Relaxed structures: amorphous B40Na30Si30 oxide

A learned potential made each cell by melting and quenching, and DFT then relaxed it at 0 K.

A cell of the glass, with its volume free (B17Na13O58Si13), relaxed in r2SCAN+rVV10:
101
Lattice="11.0644 0 0 0 11.0644 0 0 0 11.0644" pbc="T T T"
O 5.524 6.172 0.054
O 5.666 9.804 0.189
O 0.794 4.277 0.299
O 10.178 6.818 0.304
O 9.581 3.518 0.418
O 4.243 0.828 0.58
Na 2.641 2.63 0.583
Na 7.353 2.642 0.745
B 10.834 3.685 0.972
O 3.857 4.313 1.063
O 10.817 0.619 1.217
Si 4.545 5.7 1.298
B 9.82 6.816 1.638
O 3.468 6.945 1.604
O 3.189 9.628 1.605
Si 3.908 11.057 1.929
O 0.076 3.047 2.147
O 9.181 7.925 2.084
O 10.129 5.757 2.45
Si 3.24 8.26 2.487
Si 10.822 1.519 2.573
O 5.486 5.658 2.641
O 2.967 1.084 2.693
B 6.609 4.829 2.74
O 7.819 5.554 2.716
O 6.565 3.505 2.794
O 5.219 10.744 2.848
Na 4.354 3.133 2.986
B 9.065 5.184 3.129
O 6.775 8.508 3.058
O 1.794 8.158 3.263
O 9.387 1.435 3.353
Si 8.355 8.47 3.356
O 8.776 10.014 3.467
O 0.801 1.075 3.702
O 4.325 8.409 3.703
Si 5.612 9.419 3.708
B 2.156 0.685 3.835
B 1.399 9.305 3.944
O 2.286 10.324 4.099
O 9.219 4.32 4.15
Si 8.896 0.269 4.356
O 0.152 9.315 4.472
O 8.732 7.689 4.725
Na 7.462 3.014 4.883
O 7.47 0.693 4.988
O 2.774 1.414 5.058
B 10.058 4.053 5.244
O 5.99 9.879 5.213
O 0.053 4.969 5.449
Na 3.15 7.139 5.421
B 10.725 9.83 5.65
O 9.885 10.929 5.622
B 8.489 6.995 5.89
B 6.81 10.853 5.887
B 10.869 6.162 6.041
O 9.726 3.087 6.064
B 2.333 1.122 6.225
O 0.824 7.034 6.225
O 7.258 6.897 6.447
O 6.541 4.278 6.487
O 9.562 6.392 6.508
O 4.736 6.459 6.747
B 1.079 8.301 6.798
O 0.007 9.258 6.826
Si 6.125 5.734 6.965
Na 10.659 1.471 7.116
O 2.301 8.587 7.153
Na 5.819 8.74 7.159
O 6.969 10.834 7.17
O 1.827 0.859 7.326
Na 8.678 4.421 7.634
Na 3.208 6.788 8.354
O 6.382 5.59 8.645
Na 6.146 3.174 8.704
Na 2.35 10.112 8.841
Na 8.046 0.731 8.942
O 1.492 3.081 9.22
O 4.622 10.491 9.245
O 10.255 4.4 9.329
O 1.498 5.822 9.253
O 6.033 8.073 9.348
O 10.716 1.455 9.449
B 0.983 1.883 9.602
O 8.175 3.278 9.575
O 9.472 8.296 9.647
Si 0.787 4.528 9.714
Si 6.479 6.597 9.9
Si 4.848 9.004 10.037
B 9.293 3.714 10.091
O 3.476 8.263 10.066
B 10.057 9.45 10.07
O 6.339 1.357 10.192
O 0.364 9.695 10.281
O 8.029 6.569 10.414
O 9.405 10.61 10.368
Si 5.325 0.228 10.542
O 1.556 0.956 10.452
B 9.209 7.228 10.451
Si 10.991 0.257 10.688
Na 1.557 7.451 10.817

A cell of the glass, with its volume free (B17Na13O58Si13), relaxed in r2SCAN+rVV10:
101
Lattice="11.0297 0 0 0 11.0297 0 0 0 11.0297" pbc="T T T"
O 3.925 4.942 0.108
O 9.589 9.368 0.113
O 6.108 6.273 0.284
O 10.487 2.274 0.474
O 6.115 3.58 0.494
Na 4.761 1.415 0.563
Na 3.759 7.283 0.734
Si 5.361 4.966 0.927
O 1.813 1.455 1.154
Na 1.562 4.782 1.2
O 7.837 7.819 1.311
Si 8.944 8.959 1.58
O 10.457 5.034 1.83
O 6.538 1.312 2.058
O 3.559 10.965 2.143
O 8.288 10.259 2.258
O 2.593 6.218 2.433
Si 2.044 0.515 2.455
O 5.32 5.012 2.502
O 10.154 8.475 2.549
B 9.452 5.039 2.57
O 0.905 10.408 2.647
O 3.837 8.501 2.806
Si 7.081 0.119 2.903
Na 6.827 3.349 2.905
Si 4.296 9.987 3.249
O 8.424 5.013 3.31
O 5.904 10.026 3.255
Na 6.624 6.613 3.526
Si 2.798 7.376 3.464
Si 0.234 9.181 3.517
O 2.113 1.403 3.801
Na 3.636 4.536 3.887
O 1.419 8.155 3.898
O 7.712 0.548 4.38
O 3.689 10.492 4.676
O 3.598 6.985 4.817
O 10.519 9.634 4.88
Si 2.952 0.921 5.14
B 7.785 1.698 5.14
O 4.131 2.076 5.18
O 6.635 2.516 5.212
O 2.129 5.192 5.486
Na 8.953 5.425 5.513
O 7.362 7.096 5.596
Na 7.798 9.442 5.649
O 8.881 2.049 5.802
B 0.844 5.255 5.849
O 11.025 4.168 5.926
B 3.135 6.235 5.947
Si 5.366 2.289 6.2
O 0.265 6.487 6.202
B 10.536 9.283 6.255
O 2.256 0.675 6.501
O 4.242 5.528 6.492
B 1.157 7.497 6.566
O 0.775 8.779 6.714
B 7.002 7.088 6.866
O 2.444 7.155 6.909
Na 2.994 9.575 6.858
B 0.114 3.463 7.129
O 8.189 4.002 7.115
O 9.512 9.318 7.054
O 5.644 0.997 7.171
B 8.813 2.619 7.154
O 5.028 3.466 7.237
B 4.371 4.65 7.505
O 6.637 8.336 7.479
O 10.149 2.764 7.689
O 6.999 6.001 7.732
O 1.275 3.693 7.849
O 8.069 1.693 8.004
B 7.387 4.705 7.952
Si 6.769 0.862 8.383
Na 3.102 1.374 8.425
B 6.766 8.961 8.689
O 6.911 10.329 8.672
O 3.921 4.932 8.77
Na 9.628 8.181 8.988
O 6.872 4.171 9.113
Na 2.12 6.227 9.066
O 3.302 10.251 9.144
B 1.202 3.474 9.239
O 1.261 2.11 9.602
B 2.843 9.221 9.694
O 6.271 1.587 9.775
B 3.889 4.123 9.945
O 6.812 8.351 9.912
O 3.833 2.831 9.979
O 1.061 4.477 10.082
Si 6.885 3.03 10.217
O 8.679 6.484 10.191
O 2.433 8.138 10.197
Na 9.913 4.749 10.669
O 0.251 10.952 10.683
O 8.983 0.589 10.752
O 8.418 2.916 10.756
B 9.956 10.651 10.847
Si 7.417 7.14 10.856
Si 0.756 1.453 10.963
B 9.265 1.905 11.001

A cell of the glass, with its volume free (B17Na13O58Si13), relaxed in r2SCAN+rVV10:
101
Lattice="10.979 0 0 0 10.979 0 0 0 10.979" pbc="T T T"
O 4.022 0.996 0.01
B 3.388 10.752 0.027
Si 10.484 4.131 0.238
O 3.615 3.264 0.329
O 1.057 3.552 0.38
B 3.663 8.39 0.403
O 7.129 8.51 0.445
O 4.161 9.7 0.446
Si 0.717 9.959 0.548
O 10.819 0.36 0.609
O 10.31 5.628 0.642
Na 9.211 7.529 0.623
Si 2.442 4.347 0.685
B 9.485 0.51 0.888
O 9.564 3.089 1.09
Na 0.926 7.087 1.356
O 3.679 7.675 1.56
O 1.065 9.497 2.114
O 9.121 0.831 2.166
Na 3.993 1.544 2.333
O 2.695 4.73 2.252
Si 9.7 2.352 2.561
Na 7.198 8.884 2.655
O 8.837 7.357 2.917
O 1.86 0.559 2.967
O 0.301 2.396 2.951
Si 4.176 7.417 3.047
Na 8.078 5.051 3.119
O 5.231 6.183 3.099
B 1.176 10.383 3.183
B 1.364 1.749 3.677
O 8.858 3.027 3.696
O 4.946 8.694 3.742
O 2.53 2.62 3.815
Si 2.695 4.2 3.788
O 2.853 7.157 3.952
O 0.317 7.284 3.985
O 5.33 1.398 4.103
Si 9.681 7.326 4.236
O 0.579 10.145 4.41
O 1.416 4.958 4.498
Si 5.389 5.459 4.616
O 3.976 4.608 4.679
Si 1.563 6.581 4.712
O 6.66 4.595 4.824
O 0.879 1.435 5.051
B 4.628 1.474 5.146
Na 7.305 2.37 5.099
Na 10.543 3.481 5.059
O 9.432 5.902 5.102
O 7.116 8.795 5.085
Si 5.552 8.401 5.257
B 0.432 0.177 5.379
O 9.41 8.458 5.385
O 5.278 6.83 5.569
B 8.247 8.976 5.886
O 3.983 1.569 6.224
O 1.685 6.78 6.321
O 4.845 9.27 6.411
O 10.868 10.912 6.608
Si 9.156 5.857 6.691
O 6.379 0.136 6.783
O 8.68 0.996 6.848
Na 2.125 2.372 7.019
O 8.243 9.597 7.081
O 9.247 4.295 7.152
O 7.803 6.554 7.153
B 7.717 0.007 7.333
B 5.373 10.274 7.293
B 10.007 0.845 7.391
O 10.757 2.171 7.536
O 10.344 6.646 7.513
O 0.829 4.516 7.639
Si 0.927 6.164 7.633
Si 10.444 3.651 8.065
Na 3.289 8.675 8.089
Na 4.987 1.641 8.197
B 7.161 6.577 8.355
O 6.002 5.867 8.452
O 4.841 10.344 8.502
Na 10.112 8.841 8.559
O 7.597 0.151 8.811
O 9.96 0.339 8.842
O 1.517 6.831 8.933
O 3.762 6.14 9.033
O 2.935 2.218 9.215
B 5.048 6.359 9.319
O 7.634 7.346 9.394
B 8.751 0.297 9.492
O 10.136 3.73 9.631
Na 0.788 1.518 9.825
B 2.648 6.638 9.842
O 2.949 8.009 10.311
B 3.459 2.196 10.412
O 5.46 7.16 10.372
Na 6.178 10.426 10.433
B 6.755 7.7 10.471
O 10.959 8.778 10.807
O 2.049 10.631 10.782
O 8.559 0.358 10.874
O 2.375 5.761 10.938

A cell of the glass, with its volume free (B17Na13O58Si13), relaxed in r2SCAN+rVV10:
101
Lattice="10.8352 0 0 0 10.8352 0 0 0 10.8352" pbc="T T T"
O 3.294 6.967 0.146
B 5.72 2.585 0.167
Si 3.89 5.446 0.208
O 8.828 5.743 0.181
O 6.777 1.946 0.62
O 2.29 0.39 0.711
O 4.478 2.859 0.705
B 0.426 8.095 0.664
Na 7.553 10.751 0.868
O 0.437 6.762 1.06
Si 0.82 10.678 1.163
Na 6.805 6.705 1.321
Na 0.688 2.865 1.444
Si 9.814 6.048 1.462
O 0.842 9.077 1.521
Na 8.353 3.292 1.568
O 3.686 4.926 1.718
B 4.021 3.382 1.966
O 10.196 4.677 2.113
O 9.004 7.319 2.218
O 0.202 0.776 2.297
O 2.769 2.835 2.471
O 9.239 10.019 2.588
O 6.965 4.821 2.796
Na 1.56 5.513 2.911
O 5.038 3.256 2.998
B 9.869 0.441 3.156
O 8.893 1.517 3.162
Si 9.252 8.559 3.272
B 5.888 4.17 3.425
B 2.448 3.052 3.813
O 6.438 6.982 3.84
B 6.971 5.627 4.106
O 10.601 8.265 4.128
B 8.748 2.276 4.313
Na 4.041 6.249 4.303
O 1.678 2.02 4.396
O 10.72 5.911 4.444
O 8.076 8.601 4.414
O 10.398 0.264 4.511
O 9.629 3.347 4.481
O 2.687 4.16 4.518
B 6.847 8.028 4.635
O 2.086 10.17 4.609
O 5.853 4.804 4.668
O 8.175 5.619 4.845
Si 1.117 0.61 4.889
Si 9.569 4.851 5.05
B 10.676 7.192 4.974
O 2.756 7.864 5.081
O 7.746 2.135 5.198
B 2.38 9.067 5.437
O 6.044 8.515 5.624
B 6.905 1.403 6.042
Na 4.588 3.589 6.045
O 7.198 0.01 6.12
O 10.52 7.402 6.313
Na 9.35 9.766 6.285
O 1.027 0.829 6.524
Na 1.337 3.495 6.464
O 10.063 4.805 6.607
O 5.97 1.957 6.774
Si 6.441 9.573 6.828
O 2.219 9.351 6.858
Na 3.142 7.251 7.338
Si 10.706 6.129 7.375
Si 1.376 10.516 7.597
O 5.152 9.945 7.729
O 3.05 3.304 7.828
O 1.357 5.905 7.822
O 7.56 8.861 7.762
Na 4.261 1.408 8.053
O 4.735 4.975 8.171
O 10.831 9.859 8.159
O 9.408 1.851 8.554
B 3.532 4.244 8.582
O 9.714 6.402 8.626
O 2.142 0.397 8.828
O 7.378 5.235 8.862
Na 7.268 1.351 8.959
B 7.553 9.014 9.24
B 5.158 9.664 9.201
Si 5.92 4.693 9.265
B 10.051 2.543 9.376
O 4.567 8.29 9.418
Si 8.4 6.318 9.536
O 5.854 3.114 9.627
O 8.643 9.912 9.642
Si 10.207 9.763 9.651
O 6.441 9.733 9.768
O 3.081 4.631 9.874
Na 0.874 5.231 9.923
O 7.682 7.701 9.881
O 4.417 10.756 9.895
O 10.667 3.255 10.226
B 3.492 8.075 10.198
O 2.483 9.02 10.22
Si 2.858 10.615 10.157
O 10.652 8.336 10.308
O 5.486 5.497 10.65
O 10.765 0.064 10.652

A cell of the glass, with its volume free (B17Na13O58Si13), relaxed in r2SCAN+rVV10:
101
Lattice="10.8747 0 0 0 10.8747 0 0 0 10.8747" pbc="T T T"
O 2.892 2.5 0.141
O 1.173 4.14 0.263
O 3.36 6.783 0.501
O 2.401 0.227 0.601
O 8.398 6.958 0.577
Si 9.908 6.333 0.674
O 6.058 6.998 0.663
B 3.027 8.216 0.672
O 4.251 9.034 0.651
Na 8.191 3.342 0.786
Si 4.718 6.038 0.95
B 2.689 1.494 1.063
O 9.937 4.78 1.138
B 7.221 6.439 1.132
O 9.267 0.925 1.164
O 10.753 7.442 1.479
Na 8.433 9.031 1.834
O 2.388 8.396 1.986
O 7.255 5.479 2.073
O 2.97 1.677 2.382
O 0.55 1.615 2.462
O 4.835 5.566 2.492
Si 1.122 7.578 2.511
Na 0.493 3.908 2.586
Si 9.982 0.917 2.681
Na 3.555 10.252 2.717
O 10.203 10.15 2.917
B 6.146 5.089 2.977
O 1.493 6.074 3.052
O 6.134 3.608 3.221
B 1.747 1.724 3.391
Na 3.771 3.652 3.459
O 7.432 8.853 3.717
O 9.032 1.502 3.788
O 0.544 8.337 3.814
Na 6.842 1.574 3.976
B 10.703 9.503 3.994
O 1.778 2.893 4.119
O 1.828 0.42 4.154
O 6.451 5.412 4.394
B 1.429 5.904 4.423
B 6.492 4.009 4.584
O 5.823 10.372 4.709
B 6.998 9.505 4.755
O 0.2 5.754 5.011
O 2.595 5.94 5.136
O 10.551 9.824 5.323
Na 7.683 7.028 5.406
O 6.739 3.216 5.582
Si 2.266 0.135 5.68
O 3.877 0.297 5.767
B 5.112 10.617 5.881
Na 9.214 0.798 6.018
Na 0.677 3.085 6.008
B 0.614 9.018 6.04
O 7.581 9.42 6.032
O 1.909 9.437 6.06
Si 10.739 6.297 6.561
Si 2.71 5.649 6.734
O 0.193 7.895 6.658
O 1.474 1.023 6.774
O 3.369 4.181 6.879
O 9.27 5.941 6.97
O 6.006 7.949 7.012
O 5.626 10.318 7.111
Na 8.006 3.945 7.241
B 6.685 9.275 7.157
O 9.79 2.644 7.301
O 1.188 5.636 7.355
O 3.578 6.779 7.495
Si 5.034 7.252 8.08
B 1.885 1.151 8.185
O 3.212 1.818 8.166
Si 3.63 3.342 8.258
O 7.457 9.332 8.408
O 5.804 5.945 8.619
O 5.191 3.385 8.674
Si 10.255 2.371 8.782
O 2.117 10.709 8.834
Na 4.542 0.254 8.879
O 0.939 1.931 8.937
Na 8.405 6.336 8.976
O 2.701 4.162 9.341
O 4.692 8.24 9.316
O 9.296 1.156 9.389
Si 5.907 4.579 9.539
Na 1.868 6.536 9.547
B 7.3 9.689 9.684
O 7.433 4.352 9.803
O 10.068 3.555 9.882
O 10.592 5.951 10.123
O 6.081 9.88 10.338
Si 1.67 10.215 10.306
B 5.036 8.97 10.427
B 2.22 3.559 10.492
O 2.111 8.657 10.493
O 8.393 9.865 10.518
Si 9.529 0.159 10.616
O 0.075 10.293 10.578
B 10.723 4.476 10.681
O 4.958 4.757 10.861
